Relaxed structures from a DFT study of S at the Σ3 (110) twist grain boundary in bcc Mo

They can include metastable forms and reference structures, such as a clean host or a free molecule. Learned potentials proposed many of the starting structures, and made any amorphous part.

A periodic cell (Mo155S), relaxed in r2SCAN with the first 24 atoms held:
156
Lattice="7.7178 5.4573 0 -7.7178 5.4573 0 -1.2939 -1.0299 29.1011" pbc="T T T"
Mo -3.859 4.106 0.008
Mo 3.859 4.106 0.008
Mo -3.859 6.834 0.008
Mo 3.859 6.834 0.008
Mo -1.278 2.285 0.075
Mo 1.276 3.164 0.08
Mo -1.278 5.014 0.075
Mo 6.44 5.014 0.075
Mo -6.442 5.892 0.08
Mo 1.276 5.893 0.08
Mo -1.278 7.742 0.075
Mo 1.276 8.621 0.08
Mo -3.873 1.317 26.81
Mo 1.288 2.204 26.816
Mo -3.873 4.046 26.81
Mo 3.845 4.046 26.81
Mo -6.43 4.932 26.816
Mo 1.288 4.933 26.816
Mo -3.873 6.774 26.81
Mo 1.288 7.661 26.816
Mo -1.293 0.379 26.88
Mo -1.293 3.108 26.88
Mo -1.293 5.836 26.88
Mo -1.293 8.565 26.88
Mo 0.002 1.369 2.289
Mo 2.577 2.285 2.277
Mo -2.571 3.188 2.274
Mo 0.002 4.099 2.29
Mo -5.14 5.013 2.276
Mo 2.576 5.013 2.276
Mo -2.571 5.917 2.278
Mo 5.146 5.917 2.278
Mo 0.003 6.828 2.287
Mo 2.577 7.741 2.277
Mo -2.571 8.646 2.276
Mo 0.002 9.556 2.291
Mo -1.284 2.291 4.51
Mo 1.292 3.195 4.505
Mo -3.855 4.108 4.503
Mo 3.864 4.108 4.503
Mo -1.283 5.022 4.506
Mo 6.434 5.02 4.508
Mo -6.426 5.924 4.507
Mo 1.292 5.923 4.507
Mo -3.855 6.837 4.502
Mo 3.862 6.835 4.5
Mo -1.284 7.748 4.51
Mo 1.292 8.653 4.506
Mo 0.005 1.387 6.738
Mo 2.582 2.294 6.739
Mo -2.569 3.208 6.737
Mo 0.004 4.113 6.742
Mo -5.138 5.027 6.74
Mo 2.58 5.022 6.742
Mo -2.572 5.933 6.743
Mo 5.149 5.934 6.744
Mo 0.005 6.845 6.74
Mo 2.583 7.754 6.743
Mo -2.57 8.664 6.741
Mo 0.007 9.574 6.738
Mo -1.287 2.305 8.967
Mo 1.287 3.208 8.968
Mo -3.851 4.121 8.975
Mo 3.859 4.118 8.983
Mo -1.281 5.04 8.974
Mo 6.433 5.039 8.964
Mo -6.421 5.942 8.97
Mo 1.295 5.941 8.968
Mo -3.85 6.85 8.975
Mo 3.864 6.85 8.974
Mo -1.275 7.769 8.974
Mo 1.301 8.67 8.965
Mo 0.022 1.395 11.209
Mo 2.596 2.336 11.199
Mo -2.566 3.214 11.176
Mo 0.009 4.135 11.187
Mo 2.576 5.047 11.198
Mo -5.144 5.054 11.22
Mo -2.564 5.949 11.196
Mo 5.151 5.946 11.208
Mo 0.011 6.859 11.193
Mo 2.574 7.769 11.207
Mo -2.566 8.683 11.202
Mo -0.005 9.56 11.158
S -6.54 5.841 13.239
Mo -1.305 2.396 13.392
Mo 1.263 3.202 13.37
Mo -3.79 4.062 13.439
Mo -1.266 5.092 13.392
Mo 6.489 5.106 13.382
Mo 1.276 5.936 13.401
Mo -3.861 6.806 13.444
Mo -1.268 7.819 13.391
Mo 1.285 8.744 13.394
Mo 3.838 4.097 13.459
Mo 3.851 6.811 13.457
Mo -5.229 5.772 15.599
Mo -0.027 1.288 15.65
Mo -2.606 2.168 15.75
Mo -5.16 3.034 15.734
Mo -0.014 4.016 15.681
Mo -2.606 4.897 15.74
Mo 5.128 4.897 15.718
Mo -0.015 6.733 15.69
Mo -2.627 7.604 15.719
Mo -0.061 9.428 15.746
Mo 2.57 3.072 15.76
Mo 2.566 5.782 15.76
Mo -1.302 0.357 17.933
Mo 1.261 2.171 17.916
Mo -1.302 3.076 17.93
Mo -3.896 4.007 17.922
Mo 3.846 3.99 17.949
Mo -6.453 4.91 17.913
Mo 1.261 4.908 17.946
Mo -1.313 5.812 17.933
Mo -3.896 6.717 17.92
Mo 3.843 6.715 17.949
Mo 1.265 7.629 17.95
Mo -1.309 8.54 17.925
Mo -0.019 1.272 20.146
Mo -5.17 5.819 20.149
Mo -0.021 9.462 20.15
Mo -2.592 2.191 20.154
Mo -5.165 3.093 20.153
Mo 2.552 3.086 20.152
Mo -0.02 4.001 20.15
Mo -2.591 4.914 20.153
Mo 5.132 4.91 20.158
Mo 2.554 5.816 20.161
Mo -0.023 6.734 20.154
Mo -2.593 7.638 20.161
Mo -1.301 0.373 22.393
Mo -3.872 1.287 22.389
Mo 1.268 2.188 22.388
Mo -1.301 3.1 22.393
Mo -3.873 4.016 22.388
Mo 3.844 4.014 22.391
Mo -6.448 4.919 22.388
Mo 1.269 4.917 22.389
Mo -1.302 5.828 22.393
Mo -3.872 6.743 22.384
Mo 1.268 7.647 22.389
Mo -1.301 8.558 22.398
Mo -0.013 1.294 24.615
Mo -2.582 2.198 24.613
Mo -5.158 3.112 24.603
Mo 2.56 3.112 24.602
Mo -7.732 4.022 24.615
Mo -0.013 4.022 24.614
Mo -2.582 4.926 24.613
Mo 5.136 4.926 24.615
Mo -5.159 5.841 24.604
Mo 2.559 5.841 24.603
Mo -0.012 6.75 24.615
Mo -2.582 7.654 24.614

A periodic cell (Mo155S), relaxed in r2SCAN with the first 24 atoms held:
156
Lattice="7.7178 5.4573 0 -7.7178 5.4573 0 -1.2939 -1.0299 29.1011" pbc="T T T"
Mo -3.859 4.106 0.008
Mo 3.859 4.106 0.008
Mo -3.859 6.834 0.008
Mo 3.859 6.834 0.008
Mo -1.278 2.285 0.075
Mo 1.276 3.164 0.08
Mo -1.278 5.014 0.075
Mo 6.44 5.014 0.075
Mo -6.442 5.892 0.08
Mo 1.276 5.893 0.08
Mo -1.278 7.742 0.075
Mo 1.276 8.621 0.08
Mo -3.873 1.317 26.81
Mo 1.288 2.204 26.816
Mo -3.873 4.046 26.81
Mo 3.845 4.046 26.81
Mo -6.43 4.932 26.816
Mo 1.288 4.933 26.816
Mo -3.873 6.774 26.81
Mo 1.288 7.661 26.816
Mo -1.293 0.379 26.88
Mo -1.293 3.108 26.88
Mo -1.293 5.836 26.88
Mo -1.293 8.565 26.88
Mo 0.007 1.351 2.289
Mo 2.582 2.266 2.275
Mo -2.568 3.17 2.276
Mo 0.006 4.08 2.288
Mo -5.136 4.995 2.276
Mo 2.581 4.994 2.275
Mo -2.566 5.899 2.276
Mo 5.152 5.899 2.276
Mo 0.007 6.809 2.288
Mo 2.582 7.724 2.276
Mo -2.567 8.628 2.276
Mo 0.007 9.537 2.288
Mo -1.275 2.255 4.507
Mo 1.301 3.16 4.507
Mo -3.845 4.072 4.501
Mo 3.873 4.073 4.501
Mo -1.274 4.985 4.506
Mo 6.445 4.985 4.509
Mo -6.416 5.889 4.505
Mo 1.301 5.889 4.505
Mo -3.845 6.801 4.501
Mo 3.872 6.8 4.499
Mo -1.274 7.714 4.507
Mo 1.301 8.617 4.507
Mo 0.019 1.334 6.742
Mo 2.596 2.242 6.739
Mo -2.556 3.152 6.735
Mo 0.021 4.062 6.735
Mo -5.124 4.972 6.739
Mo 2.594 4.971 6.738
Mo -2.554 5.882 6.738
Mo 5.163 5.879 6.739
Mo 0.019 6.792 6.738
Mo 2.596 7.7 6.738
Mo -2.556 8.611 6.738
Mo 0.02 9.521 6.738
Mo -1.258 2.232 8.964
Mo 1.314 3.136 8.973
Mo -3.833 4.055 8.975
Mo 3.884 4.051 8.975
Mo -1.264 4.959 8.967
Mo 6.458 4.966 8.973
Mo -6.401 5.868 8.976
Mo 1.312 5.867 8.962
Mo -3.834 6.78 8.978
Mo 3.888 6.784 8.97
Mo -1.26 7.7 8.971
Mo 1.313 8.601 8.971
Mo 0.045 1.313 11.208
Mo 2.604 2.218 11.214
Mo -2.545 3.132 11.209
Mo 0.024 4.043 11.176
Mo -5.117 4.96 11.217
Mo 2.605 4.957 11.186
Mo -2.547 5.863 11.195
Mo 5.179 5.859 11.198
Mo 0.025 6.768 11.174
Mo 2.602 7.678 11.18
Mo -2.548 8.586 11.198
Mo 0.048 9.517 11.206
Mo -1.22 2.208 13.399
Mo 1.3 3.118 13.38
Mo -3.789 4.007 13.398
Mo -1.254 4.957 13.397
Mo 6.476 4.959 13.385
Mo 1.297 5.833 13.375
Mo -1.241 7.687 13.369
Mo 1.303 8.54 13.389
Mo 3.881 4.045 13.454
Mo -6.337 5.821 13.548
Mo -3.811 6.777 13.478
Mo 3.879 6.767 13.454
Mo -0.023 1.322 15.693
Mo -2.591 2.275 15.742
Mo -5.148 3.235 15.739
Mo 0.01 4.064 15.671
Mo 5.125 5.004 15.742
Mo 2.581 5.867 15.737
Mo 0.009 6.776 15.669
Mo -2.557 7.763 15.735
Mo -0.072 9.489 15.69
Mo 2.594 3.133 15.767
Mo -2.615 5.019 15.751
S -5.034 5.767 15.906
Mo -1.301 0.426 17.942
Mo 1.253 2.273 17.934
Mo -1.296 3.159 17.934
Mo 3.846 4.066 17.945
Mo -6.439 4.991 17.914
Mo 1.278 4.983 17.933
Mo -1.295 5.882 17.926
Mo -3.887 6.784 17.921
Mo 3.844 6.791 17.936
Mo 1.282 7.706 17.922
Mo -3.857 4.038 17.973
Mo -1.297 8.604 17.954
Mo -0.008 4.053 20.144
Mo -0.015 1.326 20.153
Mo -2.588 2.246 20.155
Mo -5.163 3.146 20.161
Mo 2.565 3.141 20.159
Mo -2.577 4.974 20.164
Mo 5.136 4.973 20.153
Mo -5.161 5.875 20.153
Mo 2.558 5.873 20.159
Mo -0.011 6.784 20.154
Mo -2.576 7.696 20.16
Mo -0.014 9.512 20.152
Mo -1.293 0.407 22.392
Mo -3.869 1.323 22.389
Mo 1.273 2.224 22.39
Mo -1.295 3.137 22.393
Mo 3.851 4.048 22.387
Mo -3.869 4.052 22.39
Mo -6.444 4.955 22.39
Mo 1.274 4.951 22.387
Mo -1.297 5.867 22.391
Mo -3.867 6.779 22.39
Mo 1.271 7.684 22.386
Mo -1.295 8.597 22.398
Mo -0.01 1.313 24.616
Mo -2.579 2.215 24.613
Mo -5.154 3.131 24.606
Mo 2.563 3.132 24.605
Mo -7.729 4.041 24.614
Mo -0.011 4.042 24.614
Mo -2.578 4.945 24.615
Mo 5.138 4.946 24.617
Mo -5.155 5.86 24.603
Mo 2.563 5.859 24.602
Mo -0.009 6.769 24.616
Mo -2.579 7.673 24.613

A periodic cell (Mo155S), relaxed in r2SCAN with the first 24 atoms held:
156
Lattice="7.7178 5.4573 0 -7.7178 5.4573 0 -1.2939 -1.0299 29.1011" pbc="T T T"
Mo -3.859 4.106 0.008
Mo 3.859 4.106 0.008
Mo -3.859 6.834 0.008
Mo 3.859 6.834 0.008
Mo -1.278 2.285 0.075
Mo 1.276 3.164 0.08
Mo -1.278 5.014 0.075
Mo 6.44 5.014 0.075
Mo -6.442 5.892 0.08
Mo 1.276 5.893 0.08
Mo -1.278 7.742 0.075
Mo 1.276 8.621 0.08
Mo -3.873 1.317 26.81
Mo 1.288 2.204 26.816
Mo -3.873 4.046 26.81
Mo 3.845 4.046 26.81
Mo -6.43 4.932 26.816
Mo 1.288 4.933 26.816
Mo -3.873 6.774 26.81
Mo 1.288 7.661 26.816
Mo -1.293 0.379 26.88
Mo -1.293 3.108 26.88
Mo -1.293 5.836 26.88
Mo -1.293 8.565 26.88
Mo -0.007 1.368 2.287
Mo 2.568 2.283 2.273
Mo -2.58 3.187 2.272
Mo -0.006 4.097 2.286
Mo -5.15 5.012 2.273
Mo 2.568 5.012 2.273
Mo -2.581 5.916 2.274
Mo 5.137 5.916 2.273
Mo -0.007 6.826 2.286
Mo 2.568 7.741 2.274
Mo -2.581 8.645 2.272
Mo -0.007 9.555 2.287
Mo -1.3 2.289 4.502
Mo 1.275 3.192 4.502
Mo -3.872 4.104 4.497
Mo 3.846 4.105 4.497
Mo -1.301 5.017 4.502
Mo 6.417 5.016 4.502
Mo -6.443 5.921 4.502
Mo 1.275 5.921 4.502
Mo -3.872 6.833 4.497
Mo 3.847 6.833 4.496
Mo -1.3 7.746 4.502
Mo 1.275 8.65 4.502
Mo -0.02 1.382 6.732
Mo 2.555 2.29 6.733
Mo -2.596 3.204 6.733
Mo -0.02 4.11 6.731
Mo -5.163 5.019 6.735
Mo 2.555 5.02 6.732
Mo -2.594 5.932 6.73
Mo 5.123 5.932 6.731
Mo -0.021 6.839 6.732
Mo 2.554 7.748 6.733
Mo -2.596 8.658 6.73
Mo -0.02 9.569 6.731
Mo -1.31 2.299 8.963
Mo 1.258 3.204 8.959
Mo -3.885 4.115 8.961
Mo 3.831 4.114 8.965
Mo -1.317 5.028 8.962
Mo 6.406 5.027 8.959
Mo -6.456 5.932 8.964
Mo 1.262 5.934 8.959
Mo -3.891 6.839 8.966
Mo 3.834 6.849 8.963
Mo -1.312 7.758 8.961
Mo 1.267 8.664 8.962
Mo -0.027 1.394 11.181
Mo 2.537 2.292 11.192
Mo -2.605 3.209 11.193
Mo -0.035 4.124 11.173
Mo -5.183 5.041 11.216
Mo 2.543 5.035 11.175
Mo -2.608 5.934 11.191
Mo 5.112 5.942 11.18
Mo -0.029 6.855 11.171
Mo 2.547 7.765 11.19
Mo -2.611 8.653 11.172
Mo -0.023 9.585 11.184
Mo 6.366 4.984 13.317
Mo -1.287 2.345 13.394
Mo 1.265 3.253 13.374
Mo 3.825 4.097 13.418
Mo -1.31 5.057 13.382
Mo 1.253 5.943 13.38
Mo 3.821 6.832 13.439
Mo -1.306 7.763 13.384
Mo 1.246 8.67 13.394
Mo -3.888 4.09 13.456
Mo -6.495 5.981 13.492
Mo -3.899 6.838 13.45
S -0.6 0.883 15.32
Mo 2.518 3.043 15.739
Mo -0.012 4.05 15.684
Mo 5.039 4.876 15.723
Mo 2.562 5.823 15.744
Mo -0.003 6.733 15.686
Mo -2.592 7.649 15.736
Mo -0.001 9.48 15.709
Mo -2.609 2.243 15.775
Mo -5.161 3.086 15.761
Mo -2.61 4.945 15.751
Mo -5.115 5.797 15.794
Mo -1.268 0.397 17.901
Mo 3.848 4.015 17.949
Mo 1.276 4.934 17.941
Mo 1.278 7.65 17.948
Mo -1.285 8.569 17.936
Mo 1.275 2.197 17.95
Mo -1.274 3.128 17.953
Mo -3.862 4.01 17.973
Mo -6.414 4.937 17.969
Mo -1.298 5.849 17.953
Mo 3.86 6.744 17.956
Mo -3.862 6.751 17.962
Mo 5.148 4.939 20.146
Mo -0.008 1.294 20.153
Mo -2.572 2.203 20.166
Mo -5.154 3.108 20.165
Mo 2.56 3.108 20.156
Mo -0.007 4.029 20.167
Mo -2.573 4.932 20.167
Mo -5.144 5.838 20.179
Mo 2.568 5.837 20.163
Mo -0.006 6.754 20.163
Mo -2.576 7.667 20.165
Mo -0.008 9.482 20.154
Mo -1.287 0.388 22.394
Mo -3.859 1.295 22.389
Mo 1.277 2.203 22.393
Mo -1.289 3.117 22.402
Mo -3.861 4.026 22.397
Mo 3.856 4.029 22.401
Mo -6.44 4.932 22.397
Mo 1.282 4.93 22.391
Mo -1.29 5.846 22.402
Mo -3.864 6.763 22.392
Mo 1.278 7.662 22.394
Mo -1.293 8.577 22.395
Mo -0.007 1.302 24.616
Mo -2.576 2.202 24.618
Mo -5.151 3.118 24.605
Mo 2.567 3.12 24.604
Mo -7.726 4.032 24.619
Mo -0.008 4.03 24.618
Mo -2.577 4.935 24.616
Mo 5.141 4.933 24.615
Mo -5.152 5.849 24.607
Mo 2.564 5.851 24.608
Mo -0.008 6.759 24.615
Mo -2.574 7.661 24.62

A periodic cell (Mo155S), relaxed in r2SCAN with the first 24 atoms held:
156
Lattice="7.7178 5.4573 0 -7.7178 5.4573 0 -1.2939 -1.0299 29.1011" pbc="T T T"
Mo -3.859 4.106 0.008
Mo 3.859 4.106 0.008
Mo -3.859 6.834 0.008
Mo 3.859 6.834 0.008
Mo -1.278 2.285 0.075
Mo 1.276 3.164 0.08
Mo -1.278 5.014 0.075
Mo 6.44 5.014 0.075
Mo -6.442 5.892 0.08
Mo 1.276 5.893 0.08
Mo -1.278 7.742 0.075
Mo 1.276 8.621 0.08
Mo -3.873 1.317 26.81
Mo 1.288 2.204 26.816
Mo -3.873 4.046 26.81
Mo 3.845 4.046 26.81
Mo -6.43 4.932 26.816
Mo 1.288 4.933 26.816
Mo -3.873 6.774 26.81
Mo 1.288 7.661 26.816
Mo -1.293 0.379 26.88
Mo -1.293 3.108 26.88
Mo -1.293 5.836 26.88
Mo -1.293 8.565 26.88
Mo -0.002 1.379 2.288
Mo 2.573 2.294 2.274
Mo -2.576 3.199 2.277
Mo -0.003 4.108 2.287
Mo -5.145 5.023 2.276
Mo 2.572 5.022 2.275
Mo -2.576 5.927 2.276
Mo 5.141 5.927 2.275
Mo -0.002 6.836 2.288
Mo 2.573 7.752 2.274
Mo -2.576 8.657 2.276
Mo -0.003 9.565 2.287
Mo -1.294 2.308 4.505
Mo 1.283 3.214 4.506
Mo -3.864 4.125 4.499
Mo 3.855 4.125 4.498
Mo -1.292 5.038 4.508
Mo 6.426 5.04 4.506
Mo -6.435 5.942 4.504
Mo 1.284 5.944 4.503
Mo -3.864 6.854 4.5
Mo 3.854 6.853 4.5
Mo -1.292 7.767 4.505
Mo 1.282 8.671 4.505
Mo -0.007 1.417 6.74
Mo 2.567 2.323 6.735
Mo -2.581 3.234 6.736
Mo -0.008 4.142 6.732
Mo -5.149 5.052 6.736
Mo 2.565 5.05 6.74
Mo -2.582 5.963 6.731
Mo 5.134 5.961 6.737
Mo -0.009 6.869 6.738
Mo 2.568 7.782 6.74
Mo -2.583 8.691 6.732
Mo -0.008 9.601 6.739
Mo -1.3 2.341 8.971
Mo 1.271 3.248 8.965
Mo -3.863 4.161 8.967
Mo 3.839 4.154 8.97
Mo -1.295 5.069 8.962
Mo 6.417 5.071 8.97
Mo -6.443 5.985 8.957
Mo 1.278 5.976 8.967
Mo -3.87 6.889 8.968
Mo 3.847 6.887 8.971
Mo -1.293 7.796 8.961
Mo 1.28 8.706 8.966
Mo -0.013 1.457 11.187
Mo 2.575 2.338 11.225
Mo -2.598 3.267 11.203
Mo -0.02 4.182 11.179
Mo -5.184 5.055 11.163
Mo 2.559 5.079 11.201
Mo -2.598 6.011 11.205
Mo 5.124 5.994 11.195
Mo -0.009 6.906 11.179
Mo 2.559 7.805 11.197
Mo -2.56 8.751 11.163
Mo -0.009 9.646 11.176
S -3.813 6.921 13.195
Mo -1.319 2.395 13.396
Mo 1.2 3.316 13.421
Mo 3.814 4.075 13.428
Mo -3.867 4.236 13.426
Mo -1.285 5.129 13.424
Mo 6.427 5.143 13.379
Mo -6.438 6.04 13.383
Mo 1.265 6.013 13.405
Mo 3.836 6.874 13.438
Mo -1.276 7.864 13.354
Mo 1.266 8.743 13.398
Mo -0.037 1.261 15.691
Mo -2.612 2.117 15.734
Mo -5.167 3.001 15.74
Mo 2.519 2.993 15.742
Mo -0.04 3.989 15.731
Mo 5.095 4.838 15.71
Mo -5.171 5.725 15.732
Mo 2.545 5.735 15.741
Mo -0.039 6.717 15.701
Mo -2.649 7.532 15.663
Mo -0.05 9.437 15.68
Mo -2.604 4.822 15.773
Mo -1.315 0.32 17.931
Mo 1.254 2.139 17.942
Mo -1.316 3.049 17.95
Mo 3.833 3.945 17.93
Mo -6.458 4.877 17.92
Mo 1.26 4.871 17.943
Mo -1.318 5.789 17.943
Mo -3.885 6.683 17.947
Mo 3.831 6.677 17.947
Mo 1.251 7.6 17.937
Mo -1.325 8.503 17.911
Mo -3.892 3.949 17.956
Mo -0.024 1.24 20.153
Mo -2.596 2.155 20.164
Mo -5.176 3.064 20.157
Mo 2.548 3.063 20.161
Mo -0.027 3.978 20.157
Mo -2.597 4.886 20.168
Mo 5.126 4.881 20.155
Mo -5.169 5.792 20.157
Mo 2.549 5.789 20.157
Mo -0.029 6.711 20.152
Mo -2.598 7.616 20.158
Mo -0.028 9.432 20.162
Mo -1.306 0.356 22.398
Mo -3.876 1.265 22.388
Mo 1.266 2.17 22.392
Mo -1.303 3.081 22.396
Mo -3.878 3.996 22.392
Mo 3.842 3.995 22.39
Mo -6.454 4.9 22.389
Mo 1.264 4.901 22.393
Mo -1.306 5.814 22.396
Mo -3.876 6.725 22.392
Mo 1.266 7.625 22.392
Mo -1.303 8.542 22.393
Mo -0.015 1.285 24.617
Mo -2.584 2.188 24.617
Mo -5.16 3.102 24.604
Mo 2.557 3.103 24.605
Mo -7.733 4.014 24.615
Mo -0.015 4.013 24.616
Mo -2.583 4.915 24.616
Mo 5.134 4.916 24.615
Mo -5.16 5.831 24.606
Mo 2.558 5.83 24.605
Mo -0.016 6.743 24.616
Mo -2.584 7.645 24.616

A periodic cell (Mo155S), relaxed in r2SCAN with the first 24 atoms held:
156
Lattice="7.7178 5.4573 0 -7.7178 5.4573 0 -1.2939 -1.0299 29.1011" pbc="T T T"
Mo -3.859 4.106 0.008
Mo 3.859 4.106 0.008
Mo -3.859 6.834 0.008
Mo 3.859 6.834 0.008
Mo -1.278 2.285 0.075
Mo 1.276 3.164 0.08
Mo -1.278 5.014 0.075
Mo 6.44 5.014 0.075
Mo -6.442 5.892 0.08
Mo 1.276 5.893 0.08
Mo -1.278 7.742 0.075
Mo 1.276 8.621 0.08
Mo -3.873 1.317 26.81
Mo 1.288 2.204 26.816
Mo -3.873 4.046 26.81
Mo 3.845 4.046 26.81
Mo -6.43 4.932 26.816
Mo 1.288 4.933 26.816
Mo -3.873 6.774 26.81
Mo 1.288 7.661 26.816
Mo -1.293 0.379 26.88
Mo -1.293 3.108 26.88
Mo -1.293 5.836 26.88
Mo -1.293 8.565 26.88
Mo 0 1.36 2.289
Mo 2.576 2.275 2.274
Mo -2.575 3.18 2.277
Mo 0 4.089 2.287
Mo -5.141 5.003 2.277
Mo 2.576 5.005 2.276
Mo -2.571 5.91 2.271
Mo 5.144 5.909 2.274
Mo 0.001 6.818 2.29
Mo 2.573 7.73 2.27
Mo -2.574 8.636 2.276
Mo 0.001 9.547 2.287
Mo -1.285 2.271 4.506
Mo 1.288 3.177 4.501
Mo -3.858 4.09 4.487
Mo 3.86 4.091 4.498
Mo -1.291 4.999 4.508
Mo 6.432 5.003 4.502
Mo -6.431 5.908 4.505
Mo 1.289 5.906 4.503
Mo -3.86 6.815 4.504
Mo 3.862 6.823 4.504
Mo -1.287 7.732 4.504
Mo 1.292 8.638 4.507
Mo 0.001 1.36 6.737
Mo 2.58 2.274 6.726
Mo 0.001 4.091 6.725
Mo 2.571 4.994 6.738
Mo -2.575 5.909 6.734
Mo 5.14 5.904 6.727
Mo 0 6.817 6.73
Mo 2.576 7.725 6.737
Mo -2.569 8.643 6.738
Mo 0.001 9.545 6.726
Mo -2.569 3.178 6.751
Mo -5.147 5.001 6.752
Mo -1.297 2.269 8.946
Mo 1.294 3.179 8.939
Mo -6.42 5.911 8.945
Mo -3.858 4.089 8.957
Mo 3.861 4.088 8.967
Mo -1.281 5.002 8.964
Mo 6.427 4.999 8.952
Mo 1.288 5.909 8.964
Mo -3.863 6.817 8.966
Mo 3.865 6.815 8.966
Mo -1.288 7.725 8.96
Mo 1.282 8.633 8.96
Mo 2.565 2.261 11.178
Mo -2.608 3.194 11.168
Mo -0.009 4.052 11.166
Mo -5.116 4.974 11.168
Mo 2.581 5.003 11.185
Mo -2.563 5.919 11.184
Mo 5.15 5.914 11.181
Mo 0 6.827 11.169
Mo 2.564 7.716 11.184
Mo -2.58 8.632 11.185
Mo 0.008 9.568 11.167
S 0.035 1.443 11.435
Mo -1.271 2.294 13.359
Mo 1.303 3.169 13.4
Mo 3.857 4.078 13.446
Mo -1.269 5.013 13.369
Mo 6.418 5.017 13.381
Mo -6.449 5.894 13.357
Mo 1.275 5.895 13.376
Mo -3.862 6.794 13.442
Mo 3.861 6.817 13.442
Mo -1.279 7.749 13.378
Mo 1.27 8.631 13.374
Mo -3.859 4.078 13.458
Mo -0.001 1.314 15.673
Mo -2.579 2.221 15.727
Mo -5.142 3.105 15.744
Mo 2.577 3.114 15.744
Mo -0.007 4.04 15.678
Mo 5.139 4.942 15.729
Mo -2.584 4.95 15.739
Mo -5.147 5.837 15.73
Mo 2.58 5.843 15.746
Mo -0.003 6.772 15.674
Mo -2.587 7.67 15.743
Mo 0.001 9.506 15.675
Mo -1.289 0.394 17.935
Mo 1.281 2.213 17.937
Mo -1.289 3.119 17.938
Mo -3.862 4.03 17.943
Mo 3.857 4.03 17.948
Mo -6.436 4.946 17.936
Mo 1.279 4.943 17.938
Mo -1.288 5.848 17.939
Mo -3.861 6.762 17.949
Mo 3.856 6.754 17.946
Mo 1.28 7.673 17.937
Mo -1.287 8.578 17.938
Mo -0.005 1.303 20.155
Mo -2.575 2.216 20.16
Mo -5.15 3.118 20.16
Mo 2.566 3.12 20.162
Mo -0.005 4.032 20.154
Mo -2.574 4.944 20.162
Mo 5.145 4.943 20.162
Mo -5.15 5.847 20.16
Mo 2.568 5.848 20.16
Mo -0.005 6.761 20.154
Mo -2.574 7.672 20.161
Mo -0.005 9.489 20.154
Mo -1.29 0.392 22.397
Mo -3.863 1.305 22.392
Mo 1.278 2.208 22.391
Mo -1.29 3.12 22.399
Mo -3.863 4.034 22.392
Mo 3.856 4.033 22.391
Mo -6.439 4.937 22.392
Mo 1.278 4.937 22.393
Mo -1.29 5.849 22.398
Mo -3.863 6.763 22.393
Mo 1.279 7.666 22.391
Mo -1.29 8.578 22.399
Mo -0.007 1.304 24.617
Mo -2.575 2.208 24.616
Mo -5.152 3.122 24.605
Mo 2.566 3.123 24.606
Mo -7.725 4.033 24.616
Mo -0.007 4.033 24.616
Mo -2.576 4.936 24.616
Mo 5.142 4.936 24.616
Mo -5.152 5.851 24.604
Mo 2.567 5.851 24.604
Mo -0.008 6.762 24.617
Mo -2.576 7.665 24.616
